Relaxed surfaces of FeIr8 (I4/mmm)

Miller indices refer to the conventional cell with roughly a = 8.1 Å, c = 3.8 Å. A slab's termination, or an adsorbate's site, needn't be the most stable one. Unless it was free, the lattice is the bulk crystal's, which may come from another functional.

A (301) slab (4 Fe and 32 Ir atoms, net moment 9.5 μB), relaxed in RPBE:
36
Lattice="8.1941 0 0 4.0971 7.0973 0 0 0 21.0299" pbc="T T F"
Ir 1.364 0.779 7.211
Fe 4.097 0.801 7.231
Ir 6.83 0.779 7.211
Ir 2.748 3.168 7.23
Ir 5.446 3.168 7.23
Ir 8.194 3.166 7.219
Ir 4.097 5.501 7.193
Ir 6.825 5.511 7.219
Ir 9.563 5.511 7.219
Ir 2.753 1.581 9.395
Ir 5.442 1.581 9.395
Ir 8.194 1.567 9.423
Fe 4.097 3.932 9.384
Ir 6.808 3.941 9.425
Ir 9.58 3.941 9.425
Ir 5.449 6.299 9.404
Ir 8.194 6.327 9.403
Ir 10.939 6.299 9.404
Ir 2.711 0.002 11.605
Ir 5.483 0.002 11.605
Fe 8.194 0.01 11.646
Ir 4.097 2.376 11.607
Ir 6.85 2.362 11.635
Ir 9.539 2.362 11.635
Ir 2.745 4.74 11.625
Ir 5.449 4.74 11.625
Ir 8.194 4.712 11.626
Ir 1.349 0.774 13.8
Ir 4.097 0.776 13.811
Ir 6.845 0.774 13.8
Fe 8.194 3.142 13.799
Ir 2.733 3.163 13.818
Ir 5.461 3.163 13.818
Ir 4.097 5.539 13.837
Ir 6.825 5.528 13.811
Ir 9.563 5.528 13.811

A (301) slab with H added as an adsorbate (4 Fe, 1 H and 32 Ir atoms, net moment 9.1 μB), relaxed in RPBE with the first 18 atoms held:
37
Lattice="8.1941 0 0 4.0971 7.0973 0 0 0 21.0299" pbc="T T F"
Ir 4.097 5.501 5.943
Ir 1.364 0.779 5.961
Fe 4.097 0.801 5.981
Ir 6.83 0.779 5.961
Ir 2.748 3.168 5.98
Ir 5.446 3.168 5.98
Ir 8.194 3.166 5.969
Ir 6.825 5.511 5.969
Ir 9.563 5.511 5.969
Ir 2.753 1.581 8.145
Ir 5.442 1.581 8.145
Fe 4.097 3.932 8.134
Ir 8.194 1.567 8.173
Ir 6.808 3.941 8.175
Ir 9.58 3.941 8.175
Ir 5.449 6.299 8.154
Ir 8.194 6.327 8.153
Ir 10.939 6.299 8.154
Ir 2.716 0 10.353
Fe 8.185 0.005 10.395
Ir 4.092 2.374 10.369
Ir 6.847 2.355 10.391
Ir 9.534 2.367 10.386
Ir 5.446 4.742 10.385
Ir 8.199 4.714 10.383
Ir 10.929 4.745 10.365
Ir 9.578 7.089 10.36
Ir 1.348 0.771 12.544
Fe 8.193 3.137 12.546
Ir 4.098 0.779 12.551
Ir 6.851 0.774 12.551
Ir 2.749 3.146 12.566
Ir 5.468 3.16 12.572
Ir 4.1 5.537 12.583
Ir 6.809 5.528 12.555
Ir 9.576 5.508 12.65
H 9.469 5.412 14.243

A (301) slab with H added as an adsorbate (4 Fe, 1 H and 32 Ir atoms, net moment 9.2 μB), relaxed in RPBE with the first 18 atoms held:
37
Lattice="8.1941 0 0 4.0971 7.0973 0 0 0 21.0299" pbc="T T F"
Ir 4.097 5.501 5.943
Ir 1.364 0.779 5.961
Fe 4.097 0.801 5.981
Ir 6.83 0.779 5.961
Ir 2.748 3.168 5.98
Ir 5.446 3.168 5.98
Ir 8.194 3.166 5.969
Ir 6.825 5.511 5.969
Ir 9.563 5.511 5.969
Ir 2.753 1.581 8.145
Ir 5.442 1.581 8.145
Fe 4.097 3.932 8.134
Ir 8.194 1.567 8.173
Ir 6.808 3.941 8.175
Ir 9.58 3.941 8.175
Ir 5.449 6.299 8.154
Ir 8.194 6.327 8.153
Ir 10.939 6.299 8.154
Ir 2.709 0.002 10.348
Fe 8.189 0.007 10.395
Ir 4.09 2.378 10.354
Ir 6.845 2.36 10.386
Ir 9.538 2.364 10.387
Ir 2.737 4.74 10.377
Ir 5.442 4.738 10.372
Ir 8.194 4.712 10.379
Ir 9.578 7.09 10.354
Ir 1.341 0.761 12.543
Ir 6.845 0.776 12.547
Fe 8.166 3.124 12.543
Ir 4.086 0.774 12.552
Ir 2.749 3.141 12.604
Ir 5.462 3.165 12.567
Ir 4.107 5.547 12.583
Ir 6.805 5.532 12.555
Ir 9.549 5.553 12.601
H 9.755 4.072 13.632

A (301) slab with H added as an adsorbate (4 Fe, 1 H and 32 Ir atoms, net moment 8.9 μB), relaxed in RPBE with the first 18 atoms held:
37
Lattice="8.1941 0 0 4.0971 7.0973 0 0 0 21.0299" pbc="T T F"
Ir 4.097 5.501 5.943
Ir 1.364 0.779 5.961
Fe 4.097 0.801 5.981
Ir 6.83 0.779 5.961
Ir 2.748 3.168 5.98
Ir 5.446 3.168 5.98
Ir 8.194 3.166 5.969
Ir 6.825 5.511 5.969
Ir 9.563 5.511 5.969
Ir 2.753 1.581 8.145
Ir 5.442 1.581 8.145
Fe 4.097 3.932 8.134
Ir 8.194 1.567 8.173
Ir 6.808 3.941 8.175
Ir 9.58 3.941 8.175
Ir 5.449 6.299 8.154
Ir 8.194 6.327 8.153
Ir 10.939 6.299 8.154
Ir 2.715 0.001 10.356
Ir 5.479 0.001 10.356
Fe 8.194 0.012 10.392
Ir 4.097 2.368 10.355
Ir 6.851 2.363 10.382
Ir 9.538 2.363 10.382
Ir 2.742 4.745 10.369
Ir 5.452 4.745 10.369
Ir 8.194 4.718 10.38
Ir 1.338 0.785 12.545
Ir 6.856 0.785 12.545
Fe 8.194 3.134 12.543
Ir 4.097 0.818 12.578
Ir 2.733 3.161 12.564
Ir 5.461 3.161 12.564
Ir 4.097 5.546 12.576
Ir 6.788 5.507 12.58
Ir 9.601 5.507 12.58
H 8.194 6.259 13.604
